Relaxed structures from a DFT study of these cases:
- MoCl5 adsorbed on a full inhibitor layer of bis(dimethylamino)dimethylsilane (bound by SiMe2(NMe2)2 + 2 H* → SiC4H13N* + C2H7N; 2.0 per nm²) on amorphous WO3 with 4.1 OH per nm² (a model of tungsten's native oxide)
- the reaction MoCl5 → MoCl4* + Cl* at a full inhibitor layer of bis(dimethylamino)dimethylsilane (bound by SiMe2(NMe2)2 + 2 H* → SiC4H13N* + C2H7N; 2.0 per nm²) on amorphous WO3 with 4.1 OH per nm² (a model of tungsten's native oxide)
- the reaction [C4H12NSi]H* + MoCl5 → [C4H12NSi]MoCl4* + HCl at a full inhibitor layer of bis(dimethylamino)dimethylsilane (bound by SiMe2(NMe2)2 + 2 H* → SiC4H13N* + C2H7N; 2.0 per nm²) on amorphous WO3 with 4.1 OH per nm² (a model of tungsten's native oxide)
- MoCl5 adsorbed on a full inhibitor layer of bis(dimethylamino)dimethylsilane (bound by SiMe2(NMe2)2 + 2 H* → SiC4H13N* + C2H7N; 2.0 per nm²), less one molecule per cell, on amorphous WO3 with 4.1 OH per nm² (a model of tungsten's native oxide)
- the reaction O-H* + MoCl5 → O-MoCl4* + HCl at a full inhibitor layer of bis(dimethylamino)dimethylsilane (bound by SiMe2(NMe2)2 + 2 H* → SiC4H13N* + C2H7N; 2.0 per nm²), less one molecule per cell, on amorphous WO3 with 4.1 OH per nm² (a model of tungsten's native oxide)
- the reaction MoCl5 → MoCl4* + Cl* at a full inhibitor layer of bis(dimethylamino)dimethylsilane (bound by SiMe2(NMe2)2 + 2 H* → SiC4H13N* + C2H7N; 2.0 per nm²), less one molecule per cell, on amorphous WO3 with 4.1 OH per nm² (a model of tungsten's native oxide)
- the reaction [C4H12NSi]H* + MoCl5 → [C4H12NSi]MoCl4* + HCl at a full inhibitor layer of bis(dimethylamino)dimethylsilane (bound by SiMe2(NMe2)2 + 2 H* → SiC4H13N* + C2H7N; 2.0 per nm²), less one molecule per cell, on amorphous WO3 with 4.1 OH per nm² (a model of tungsten's native oxide)

They can include metastable forms and reference structures, such as a clean host or a free molecule. Learned potentials proposed many of the starting structures, and made any amorphous part.

A slab (C12Cl5H39MoN3O75Si3W24, net moment 1 μB), relaxed in r2SCAN+rVV10 with the first 41 atoms held:
162
Lattice="13 0 0 -6.5 11.2583 0 0 0 30" pbc="T T F"
O 9.265 6.312 6
O 4.03 7.802 6.834
O 5.083 1.396 6.901
O 6.802 7.093 6.995
W 8.525 6.497 7.505
O 9.619 2.319 7.848
W 5.19 7.299 7.954
O -4.59 11.031 8.09
O 8.461 4.839 8.161
O -3.351 7.589 8.39
W 5.209 1.922 8.495
O -0.436 8.037 8.541
O 4.078 3.421 8.591
O 6.772 2.964 8.651
O 0 2.267 8.779
O 4.562 5.848 8.786
O 1.914 5.646 9.039
W 8.707 3.062 9.056
O 5.324 8.605 9.173
O 6.236 0.538 9.312
O -2.498 9.727 9.434
O 3.776 1.086 9.534
O 7.17 6.813 9.628
W -1.751 8.041 9.59
W 3.143 4.679 9.686
W -3.952 10.958 9.659
O -5.116 9.355 10.006
O -2.032 6.262 10.066
O 8.383 1.628 10.191
O 9.856 3.882 10.182
O 2.038 3.284 10.321
W 0.402 2.379 10.408
O 1.269 0.734 10.642
W 6.707 8.163 10.662
O -0.513 4.042 10.75
W 7.045 0.512 11.014
O 11.819 1.503 11.228
O 2.555 7.682 11.188
O 1.342 10.29 11.179
O 3.686 5.254 11.291
O -0.996 8.367 11.286
O 5.695 9.836 11.319
W -1.927 4.959 11.426
O 5.252 7.315 11.624
O 5.415 0.139 11.777
O -3.5 10.378 11.792
O 9.17 5.705 12.018
O 7.704 7.891 12.226
W 5.122 11.239 12.215
W 3.573 7.042 12.385
O 3.314 1.69 12.483
O 7.269 1.71 12.512
O -1.046 6.09 12.45
O 3.464 10.993 12.693
O 0.621 2.726 12.798
O 10.552 3.738 12.783
W 3.891 0.153 12.918
O -2.766 7.749 13.264
W -0.764 8.233 13.283
O 1.002 8.897 13.289
O 2.224 6.032 13.431
W 8.755 6.8 13.351
O 3.557 8.44 13.599
O 6.101 11.246 13.683
O -1.458 9.769 13.829
O 4.547 5.802 13.989
O 5.309 1.063 14.208
O 7.18 6.099 14.215
W 6.88 1.884 14.328
O 7.958 0.119 14.444
O 2.7 3.38 14.368
O 6.24 3.579 14.353
W 2.303 9.774 14.372
W 0.791 3.167 14.486
O -3.76 11.088 14.506
O 8.69 2.865 14.551
O 9.666 5.477 14.563
W 10.239 3.734 14.664
O -0.83 4.051 14.681
O -0.584 7.324 14.74
O 10.952 1.821 14.824
W 2.962 5.182 14.935
O -4.611 8.263 14.956
O 3.985 10.463 15.295
W 6.054 5.265 15.431
O 0.498 1.73 15.51
O 1.241 4.77 15.617
W -4.579 9.906 15.609
W 11.758 0.447 15.665
O 1.782 9.071 15.83
O 4.417 4.444 16.031
H -0.877 6.022 16.132
O 6.73 10.374 16.084
O 6.952 1.737 16.225
O 2.944 6.56 16.229
H 4.184 1.606 16.36
O 5.53 6.853 16.42
O 10.4 3.857 16.581
H -1.934 7.99 16.599
O 7.112 4.685 16.665
H -3.145 6.693 16.721
N -1.143 6.115 17.13
O -3.674 9.846 17.069
C -2.247 7.119 17.168
O 11.459 0.79 17.32
Si 4.126 6.973 17.299
H 0.326 7.61 17.295
C 3.966 1.724 17.421
H 3.97 9.475 17.355
H -1.065 10.468 17.429
H 3.131 2.416 17.538
H 0.592 3.536 17.518
H 6.58 8.42 17.514
H 0.678 10.227 17.501
Si 6.727 1.303 17.75
H 5.318 3.213 17.681
H 0.89 5.98 17.677
Si -1.699 4.465 17.786
C 0.066 6.677 17.795
H 3.724 0.762 17.866
C 3.762 8.636 18.016
C -0.157 10.776 17.951
N 5.163 2.292 18.112
H -2.431 7.401 18.204
H 2.687 8.649 18.221
C -0.187 3.529 18.278
H 7.485 6.507 18.355
H 8.999 1.565 18.503
H -0.467 2.494 18.483
H 3.455 4.915 18.499
N 6.855 8.467 18.488
H 8.098 3.062 18.718
C 4.148 5.733 18.705
H 6.16 10.413 18.657
C 8.042 1.979 18.839
H 5.147 5.308 18.834
H -0.158 6.853 18.847
H 9.276 5.19 18.998
H 4.276 8.78 18.966
H -0.227 10.495 19.003
C 7.463 7.326 19.074
H 0.214 3.97 19.196
C 6.798 9.706 19.182
C -2.737 4.817 19.27
H -5.185 10.126 19.264
H 8.483 7.569 19.424
C 4.921 2.472 19.569
H 3.963 2.967 19.721
H 3.856 6.195 19.651
H 10.131 3.892 19.836
H 7.907 1.721 19.891
H -2.267 5.541 19.94
H 5.718 3.076 19.995
H 6.921 7.016 19.978
H 4.912 1.496 20.051
H 6.441 9.549 20.205
Cl -2.924 10.414 20.259
Cl 0.028 8.041 21.284
Cl -3.159 7.529 21.694
Mo -1.706 9.376 21.85
Cl -0.23 11.219 21.901
Cl -2.166 9.628 24.021

A slab (C12Cl5H39MoN3O75Si3W24, net moment 1 μB), relaxed in r2SCAN+rVV10 with the first 41 atoms held:
162
Lattice="13 0 0 -6.5 11.2583 0 0 0 30" pbc="T T F"
O 9.265 6.312 6
O 4.03 7.802 6.834
O 5.083 1.396 6.901
O 6.802 7.093 6.995
W 8.525 6.497 7.505
O 9.619 2.319 7.848
W 5.19 7.299 7.954
O -4.59 11.031 8.09
O 8.461 4.839 8.161
O -3.351 7.589 8.39
W 5.209 1.922 8.495
O -0.436 8.037 8.541
O 4.078 3.421 8.591
O 6.772 2.964 8.651
O 0 2.267 8.779
O 4.562 5.848 8.786
O 1.914 5.646 9.039
W 8.707 3.062 9.056
O 5.324 8.605 9.173
O 6.236 0.538 9.312
O -2.498 9.727 9.434
O 3.776 1.086 9.534
O 7.17 6.813 9.628
W -1.751 8.041 9.59
W 3.143 4.679 9.686
W -3.952 10.958 9.659
O -5.116 9.355 10.006
O -2.032 6.262 10.066
O 8.383 1.628 10.191
O 9.856 3.882 10.182
O 2.038 3.284 10.321
W 0.402 2.379 10.408
O 1.269 0.734 10.642
W 6.707 8.163 10.662
O -0.513 4.042 10.75
W 7.045 0.512 11.014
O 11.819 1.503 11.228
O 2.555 7.682 11.188
O 1.342 10.29 11.179
O 3.686 5.254 11.291
O -0.996 8.367 11.286
O 5.695 9.836 11.322
W -1.927 4.959 11.428
O 5.252 7.313 11.624
O 5.415 0.14 11.777
O -3.499 10.38 11.792
O 9.17 5.705 12.018
O 7.704 7.891 12.226
W 5.121 11.239 12.216
W 3.572 7.041 12.385
O 3.315 1.692 12.483
O 7.272 1.706 12.514
O -1.046 6.091 12.451
O 3.462 10.995 12.693
O 0.622 2.734 12.807
O 10.554 3.74 12.785
W 3.892 0.155 12.918
O -2.768 7.75 13.267
W -0.763 8.235 13.284
O 1.004 8.897 13.286
O 2.232 6.025 13.431
W 8.753 6.8 13.352
O 3.56 8.441 13.597
O 6.099 11.248 13.685
O -1.458 9.77 13.83
O 4.552 5.804 13.996
O 5.309 1.062 14.209
O 7.18 6.099 14.216
W 6.882 1.881 14.33
O 2.704 3.372 14.385
O 6.243 3.578 14.353
W 2.304 9.771 14.371
O 7.956 0.114 14.451
O 8.69 2.863 14.549
W 0.79 3.17 14.495
O -3.763 11.09 14.503
O 9.665 5.477 14.564
W 10.237 3.734 14.667
O -0.836 4.049 14.691
O -0.583 7.326 14.741
O 10.949 1.82 14.825
W 2.973 5.175 14.937
O -4.618 8.266 14.951
O 3.984 10.461 15.296
W 6.063 5.259 15.438
O 0.492 1.733 15.518
O 1.238 4.78 15.604
W -4.585 9.909 15.605
W 11.753 0.447 15.668
O 1.788 9.059 15.826
O 4.428 4.435 16.034
H -0.887 6.025 16.129
O 6.726 10.376 16.086
O 6.952 1.743 16.228
O 2.95 6.545 16.24
H 4.195 1.604 16.349
O 5.536 6.843 16.435
O 10.39 3.858 16.584
H -1.957 7.987 16.583
O 7.131 4.683 16.663
H -3.161 6.684 16.714
N -1.156 6.12 17.126
O -3.677 9.847 17.063
C -2.265 7.118 17.158
O 11.449 0.79 17.323
Si 4.13 6.955 17.311
H 0.305 7.624 17.286
C 3.969 1.701 17.411
H 3.969 9.455 17.367
H -1.039 10.449 17.382
H 3.129 2.385 17.537
H 0.597 3.575 17.518
H 6.577 8.427 17.527
H 0.704 10.22 17.471
Si 6.731 1.287 17.747
H 5.312 3.191 17.712
H 0.878 6 17.674
H 3.729 0.729 17.836
Si -1.706 4.47 17.786
C 0.049 6.691 17.79
C -0.139 10.755 17.92
C 3.76 8.617 18.028
N 5.159 2.26 18.121
H -2.451 7.406 18.192
H 2.684 8.628 18.23
C -0.187 3.541 18.272
H 7.489 6.535 18.404
H 9.001 1.563 18.502
H -0.455 2.499 18.453
H 3.482 4.876 18.488
N 6.848 8.493 18.501
H 8.084 3.047 18.741
C 4.151 5.709 18.713
H 6.099 10.42 18.663
C 8.04 1.961 18.845
H -0.175 6.87 18.841
H 5.156 5.308 18.867
H 9.271 5.196 19.002
H 4.272 8.763 18.979
H -0.219 10.458 18.967
C 7.462 7.366 19.109
H 0.2 3.969 19.201
C 6.786 9.747 19.171
H -5.212 10.205 19.187
C -2.742 4.822 19.272
H 8.481 7.618 19.457
C 4.902 2.404 19.579
H 3.95 2.91 19.734
H 3.825 6.161 19.653
H 10.125 3.896 19.837
H 7.909 1.686 19.893
H -2.27 5.544 19.943
H 4.872 1.415 20.033
H 5.703 2.983 20.032
H 6.92 7.069 20.016
H 6.487 9.601 20.213
Cl -2.861 10.211 20.168
Cl -0.015 7.836 21.401
Cl -3.223 7.45 21.792
Cl -0.19 11.059 21.82
Mo -1.714 9.255 21.86
Cl -2.204 9.666 24.001

A slab (C12Cl5H39MoN3O75Si3W24, net moment 1 μB), relaxed in r2SCAN+rVV10 with the first 41 atoms held:
162
Lattice="13 0 0 -6.5 11.2583 0 0 0 30" pbc="T T F"
O 9.265 6.312 6
O 4.03 7.802 6.834
O 5.083 1.396 6.901
O 6.802 7.093 6.995
W 8.525 6.497 7.505
O 9.619 2.319 7.848
W 5.19 7.299 7.954
O -4.59 11.031 8.09
O 8.461 4.839 8.161
O -3.351 7.589 8.39
W 5.209 1.922 8.495
O -0.436 8.037 8.541
O 4.078 3.421 8.591
O 6.772 2.964 8.651
O 0 2.267 8.779
O 4.562 5.848 8.786
O 1.914 5.646 9.039
W 8.707 3.062 9.056
O 5.324 8.605 9.173
O 6.236 0.538 9.312
O -2.498 9.727 9.434
O 3.776 1.086 9.534
O 7.17 6.813 9.628
W -1.751 8.041 9.59
W 3.143 4.679 9.686
W -3.952 10.958 9.659
O -5.116 9.355 10.006
O -2.032 6.262 10.066
O 8.383 1.628 10.191
O 9.856 3.882 10.182
O 2.038 3.284 10.321
W 0.402 2.379 10.408
O 1.269 0.734 10.642
W 6.707 8.163 10.662
O -0.513 4.042 10.75
W 7.045 0.512 11.014
O 11.819 1.503 11.228
O 2.555 7.682 11.188
O 1.342 10.29 11.179
O 3.686 5.254 11.291
O -0.996 8.367 11.286
O 5.699 9.856 11.313
W -1.922 4.968 11.411
O 5.265 7.318 11.623
O 5.389 0.141 11.767
O -3.507 10.343 11.794
O 9.214 5.702 11.983
O 7.744 7.903 12.202
W 5.143 11.241 12.235
W 3.577 7.036 12.381
O 7.187 1.733 12.484
O -1.04 6.093 12.467
O 3.246 1.606 12.629
O 10.583 3.712 12.74
O 3.487 10.953 12.726
W 3.903 0.069 12.948
O 0.608 2.808 12.853
W 8.711 6.752 13.326
W -0.791 8.133 13.313
O 1.01 8.818 13.255
O -2.767 7.686 13.384
O 2.219 6.068 13.461
O 3.61 8.452 13.57
O 6.153 11.2 13.683
O -1.426 9.72 13.785
O 4.535 5.801 13.963
O 7.169 5.933 13.98
O 7.936 0.068 14.336
O 5.296 0.991 14.267
W 6.84 1.905 14.326
W 2.272 9.752 14.256
O 8.67 2.777 14.416
O 2.699 3.455 14.393
O 6.155 3.51 14.421
O 10.989 1.76 14.647
W 0.763 3.221 14.551
W 10.208 3.663 14.59
O 9.614 5.383 14.564
O -3.741 10.866 14.566
O -0.873 4.057 14.763
O -0.52 7.339 14.814
O 8.241 8.123 14.936
W 2.963 5.23 14.972
O 3.977 10.463 15.361
O 0.518 1.738 15.513
W 6.036 5.523 15.454
W 11.749 0.459 15.632
W -4.701 9.753 15.625
O 1.268 4.759 15.738
O 1.818 9.093 15.776
H -1.608 10.522 15.942
O 4.414 4.627 16.09
O 5.792 7.097 16.116
O 6.658 10.372 16.093
O 2.882 6.711 16.179
H 3.185 1.125 16.285
O 7.064 1.644 16.267
H -1.78 6.181 16.366
H 4.747 2.799 16.523
O 10.211 3.558 16.5
H -2.911 7.531 16.534
O 7.19 4.84 16.592
H -0.117 9.944 16.621
H 3.863 9.127 16.785
C -1.01 10.535 16.848
H 8.821 5.604 16.982
C -2.413 6.726 17.063
H 0.249 7.596 17.06
O -3.897 9.605 17.138
Si 6.072 0.947 17.322
O 11.469 0.955 17.264
C 3.296 1.585 17.263
N 4.651 2.185 17.35
H 2.546 2.369 17.381
Si 2.577 7.313 17.634
H -1.563 10.044 17.648
N 9.568 5.826 17.674
H 2.055 10.244 17.704
H -0.324 4.739 17.796
N 3.637 8.866 17.758
H -1.806 7.141 17.865
H 3.181 0.833 18.041
Si 10.299 4.147 17.982
C 0.798 7.643 18.002
H 5.472 7.856 18.048
C 2.913 10.031 18.334
H 3.581 10.892 18.345
H 5.696 3.658 18.431
H 3.936 3.839 18.409
H 5.509 9.599 18.361
C 4.747 3.126 18.496
H 8.55 7.484 18.47
H 0.599 8.608 18.468
C 4.926 8.687 18.484
C -0.964 4.324 18.579
H 8.144 3.373 18.697
H 0.434 6.863 18.674
H -0.602 3.316 18.803
C 8.87 6.496 18.797
H 4.281 5.953 18.872
C 3.241 6.249 19.007
C 6.634 0.884 19.093
C 9.144 3.289 19.126
H 2.621 5.349 19.057
H 8.004 5.903 19.083
H 7.457 0.177 19.188
H 9.411 2.231 19.162
Cl 0.579 0.288 19.296
H 2.598 9.781 19.348
H 4.667 2.576 19.429
H 6.953 1.825 19.53
H -0.874 4.926 19.487
H 4.717 8.521 19.538
H -3.451 6.606 19.643
H 5.808 0.489 19.694
H 3.142 6.751 19.973
H 9.144 3.686 20.143
Cl -2.765 9.635 20.412
Cl 7.26 8.636 20.904
Mo -4.688 10.697 20.905
Cl 3.059 1.372 21.202
Cl -5.388 10.947 23.027

A slab (C12Cl5H39MoN3O75Si3W24, net moment 1 μB), relaxed in r2SCAN+rVV10 with the first 41 atoms held:
162
Lattice="13 0 0 -6.5 11.2583 0 0 0 30" pbc="T T F"
O 9.265 6.312 6
O 4.03 7.802 6.834
O 5.083 1.396 6.901
O 6.802 7.093 6.995
W 8.525 6.497 7.505
O 9.619 2.319 7.848
W 5.19 7.299 7.954
O -4.59 11.031 8.09
O 8.461 4.839 8.161
O -3.351 7.589 8.39
W 5.209 1.922 8.495
O -0.436 8.037 8.541
O 4.078 3.421 8.591
O 6.772 2.964 8.651
O 0 2.267 8.779
O 4.562 5.848 8.786
O 1.914 5.646 9.039
W 8.707 3.062 9.056
O 5.324 8.605 9.173
O 6.236 0.538 9.312
O -2.498 9.727 9.434
O 3.776 1.086 9.534
O 7.17 6.813 9.628
W -1.751 8.041 9.59
W 3.143 4.679 9.686
W -3.952 10.958 9.659
O -5.116 9.355 10.006
O -2.032 6.262 10.066
O 8.383 1.628 10.191
O 9.856 3.882 10.182
O 2.038 3.284 10.321
W 0.402 2.379 10.408
O 1.269 0.734 10.642
W 6.707 8.163 10.662
O -0.513 4.042 10.75
W 7.045 0.512 11.014
O 11.819 1.503 11.228
O 2.555 7.682 11.188
O 1.342 10.29 11.179
O 3.686 5.254 11.291
O -0.996 8.367 11.286
O 5.696 9.855 11.319
W -1.922 4.967 11.412
O 5.266 7.32 11.627
O 5.391 0.123 11.761
O -3.507 10.327 11.783
O 9.21 5.699 11.992
O 7.744 7.905 12.207
W 5.136 11.244 12.234
W 3.574 7.045 12.387
O 7.192 1.726 12.481
O -1.041 6.092 12.463
O 3.245 1.597 12.602
O 3.48 10.971 12.727
O 10.585 3.719 12.753
W 3.902 0.063 12.93
O 0.579 2.806 12.855
O 1.003 8.857 13.249
W 8.709 6.756 13.33
W -0.793 8.146 13.309
O -2.763 7.683 13.387
O 2.221 6.08 13.467
O 3.602 8.464 13.568
O 6.142 11.213 13.688
O -1.44 9.719 13.816
O 4.542 5.803 13.977
O 7.176 5.944 14.007
O 5.295 0.989 14.238
W 6.824 1.921 14.317
O 2.685 3.47 14.327
W 2.26 9.764 14.27
O 7.94 0.091 14.378
O 8.66 2.793 14.411
O 6.146 3.528 14.369
O -3.756 10.882 14.54
W 0.754 3.226 14.55
W 10.198 3.671 14.601
O 9.62 5.396 14.583
O 10.976 1.768 14.674
O -0.881 4.059 14.789
O -0.475 7.332 14.787
W 2.973 5.214 14.96
O 8.256 8.124 14.95
O 3.981 10.458 15.365
O 0.525 1.741 15.518
W 6.038 5.499 15.472
W 11.747 0.456 15.63
W -4.688 9.765 15.608
H 3.721 1.625 15.79
O 1.289 4.737 15.754
O 1.808 9.088 15.779
O 4.415 4.584 16.101
O 6.67 10.372 16.087
H -1.51 10.576 16.052
O 2.906 6.707 16.166
O 5.784 7.061 16.168
O 7.001 1.728 16.261
H -1.614 6.197 16.327
O 10.164 3.569 16.52
H -2.643 7.629 16.466
O 7.189 4.806 16.599
C 3.469 1.702 16.844
H 8.972 5.772 16.837
H 3.919 9.127 16.797
H -0.044 10.008 16.793
H 2.655 2.415 16.97
C -2.224 6.786 17.007
C -0.944 10.604 16.982
H 4.893 3.092 17.12
O -3.857 9.648 17.113
H 3.19 0.726 17.237
O 11.475 0.932 17.272
Si 6.142 1.029 17.415
H 0.51 8.024 17.535
N 4.658 2.198 17.593
N -3.328 5.96 17.575
H -0.292 4.593 17.732
Si 2.815 7.214 17.68
H -1.615 7.15 17.832
N 3.733 8.854 17.777
H 1.974 10.014 17.817
H -1.528 10.128 17.77
Si 10.287 4.245 17.962
H 5.679 8.069 18.015
H 0.65 6.47 18.349
C 1.087 7.467 18.271
H -4.269 7.692 18.315
H 3.467 10.887 18.255
H 5.496 9.798 18.403
C 2.912 9.954 18.358
C -0.965 4.317 18.549
H 4.73 5.874 18.537
C 5.042 8.812 18.488
C 8.953 6.681 18.656
Cl 0.91 0.539 18.822
H 8.107 3.614 18.786
H -0.707 3.302 18.867
H 3.152 5.154 18.875
C 3.711 6.092 18.858
H 8.032 6.148 18.882
H 7.972 0.693 18.983
C 4.282 2.508 18.994
H 3.332 3.042 18.995
C 6.935 1.009 19.095
C 9.114 3.562 19.202
H 1.014 7.945 19.25
H 9.367 2.518 19.39
H -0.815 4.987 19.399
H 2.733 9.738 19.412
H 5.044 3.131 19.455
H -3.412 6.738 19.54
H 4.865 8.581 19.536
H 4.173 1.582 19.557
H 6.95 1.961 19.619
H 6.426 0.276 19.726
H 3.725 6.483 19.878
H 9.147 4.096 20.154
Cl -2.965 10.28 20.34
Mo -5.148 10.921 20.755
Cl 7.435 8.711 21.051
Cl 12.284 0.033 21.705
Cl 2.19 1.131 22.252

A slab (C12Cl5H39MoN3O75Si3W24, net moment 1 μB), relaxed in r2SCAN+rVV10 with the first 41 atoms held:
162
Lattice="13 0 0 -6.5 11.2583 0 0 0 30" pbc="T T F"
O 9.265 6.312 6
O 4.03 7.802 6.834
O 5.083 1.396 6.901
O 6.802 7.093 6.995
W 8.525 6.497 7.505
O 9.619 2.319 7.848
W 5.19 7.299 7.954
O -4.59 11.031 8.09
O 8.461 4.839 8.161
O -3.351 7.589 8.39
W 5.209 1.922 8.495
O -0.436 8.037 8.541
O 4.078 3.421 8.591
O 6.772 2.964 8.651
O 0 2.267 8.779
O 4.562 5.848 8.786
O 1.914 5.646 9.039
W 8.707 3.062 9.056
O 5.324 8.605 9.173
O 6.236 0.538 9.312
O -2.498 9.727 9.434
O 3.776 1.086 9.534
O 7.17 6.813 9.628
W -1.751 8.041 9.59
W 3.143 4.679 9.686
W -3.952 10.958 9.659
O -5.116 9.355 10.006
O -2.032 6.262 10.066
O 8.383 1.628 10.191
O 9.856 3.882 10.182
O 2.038 3.284 10.321
W 0.402 2.379 10.408
O 1.269 0.734 10.642
W 6.707 8.163 10.662
O -0.513 4.042 10.75
W 7.045 0.512 11.014
O 11.819 1.503 11.228
O 2.555 7.682 11.188
O 1.342 10.29 11.179
O 3.686 5.254 11.291
O -0.996 8.367 11.286
O 5.694 9.837 11.309
W -1.922 4.952 11.428
O 5.256 7.317 11.628
O 5.392 0.131 11.761
O -3.51 10.352 11.815
O 9.149 5.692 11.966
O 7.705 7.914 12.227
W 5.117 11.236 12.206
O -1.053 6.101 12.446
W 3.568 7.042 12.392
O 7.252 1.678 12.52
O 3.281 1.642 12.568
O 3.455 10.999 12.665
O 0.625 2.782 12.814
O 10.552 3.764 12.793
W 3.92 0.108 12.924
W 8.739 6.763 13.299
O -2.796 7.744 13.292
W -0.767 8.212 13.287
O 0.981 8.903 13.29
O 2.23 6.061 13.46
O 3.557 8.453 13.593
O 6.094 11.248 13.678
O -1.485 9.742 13.857
O 4.542 5.79 13.977
O 7.188 6.054 14.144
O 5.304 1.013 14.233
W 6.863 1.87 14.35
O 6.21 3.541 14.318
O 2.697 3.406 14.432
W 2.299 9.771 14.381
O 7.967 0.119 14.457
W 0.795 3.206 14.503
O 8.673 2.897 14.558
O 9.656 5.505 14.554
O -3.816 11.002 14.557
W 10.222 3.767 14.692
O -0.846 4.065 14.71
O -0.561 7.288 14.723
O 10.916 1.851 14.8
W 2.98 5.226 14.988
O -4.713 8.301 14.957
O 3.977 10.489 15.249
W 6.072 5.258 15.423
O 0.47 1.743 15.489
W 11.731 0.494 15.632
O 1.232 4.84 15.612
W -4.629 9.878 15.653
O 1.782 9.062 15.835
O 4.448 4.452 16.032
O 6.732 10.375 16.066
O 6.943 1.733 16.24
H -0.591 5.842 16.24
O 3.043 6.586 16.287
O 5.623 6.846 16.343
O 10.38 3.908 16.596
O 7.147 4.622 16.608
H -2.776 6.8 16.57
H 4.256 1.789 16.709
H -1.442 7.968 16.697
H 3.862 9.491 17.124
N -0.923 6.002 17.207
C -1.914 7.108 17.162
O 11.422 0.805 17.28
Si 4.28 7.056 17.309
H -0.742 10.52 17.315
H 0.682 7.334 17.48
Cl -3.45 9.722 17.512
H 0.362 3.103 17.645
Si 6.904 1.364 17.804
C 4.163 1.932 17.786
H 5.634 3.351 17.89
Si -1.72 4.443 17.852
C 4.085 8.776 17.906
H 3.379 2.659 17.991
H 1.025 5.663 17.957
C 0.277 6.449 17.972
H 0.848 10.257 18.017
C -0.059 10.864 18.094
H -2.219 7.341 18.179
H 3.927 1 18.294
H 9.273 1.5 18.29
N 5.458 2.44 18.332
C -0.365 3.353 18.417
H 4.993 9.085 18.431
H 8.471 3.055 18.529
O 1.244 0.647 18.558
H 3.817 4.967 18.575
H 3.277 8.782 18.643
C 8.379 1.982 18.701
H -0.795 2.418 18.776
C 4.361 5.894 18.761
H 9.265 5.432 18.922
H 5.404 5.651 18.991
H -0.018 6.68 18.995
H -0.516 10.688 19.071
H 0.158 3.811 19.261
C -2.795 4.989 19.256
H 3.94 6.391 19.642
H 8.356 1.777 19.773
C 5.366 2.633 19.809
H 9.981 4.125 19.884
H -2.28 5.712 19.894
H 4.487 3.232 20.042
Mo 1.22 0.221 20.163
H 6.264 3.133 20.163
Cl 7.236 9.166 20.165
H 5.252 1.659 20.283
H 2.494 9.992 20.602
Cl -3.056 10.805 20.651
H 4.612 9.021 20.829
Cl 12.022 0.527 20.893
N 3.828 8.504 21.217
Cl 1.765 2.214 21.27
C 2.755 9.439 21.508
H 1.87 8.889 21.84
H 5.142 7.185 22.168
H 3.009 10.172 22.29
C 4.286 7.815 22.414
H 3.488 7.172 22.795
H 4.584 8.498 23.226
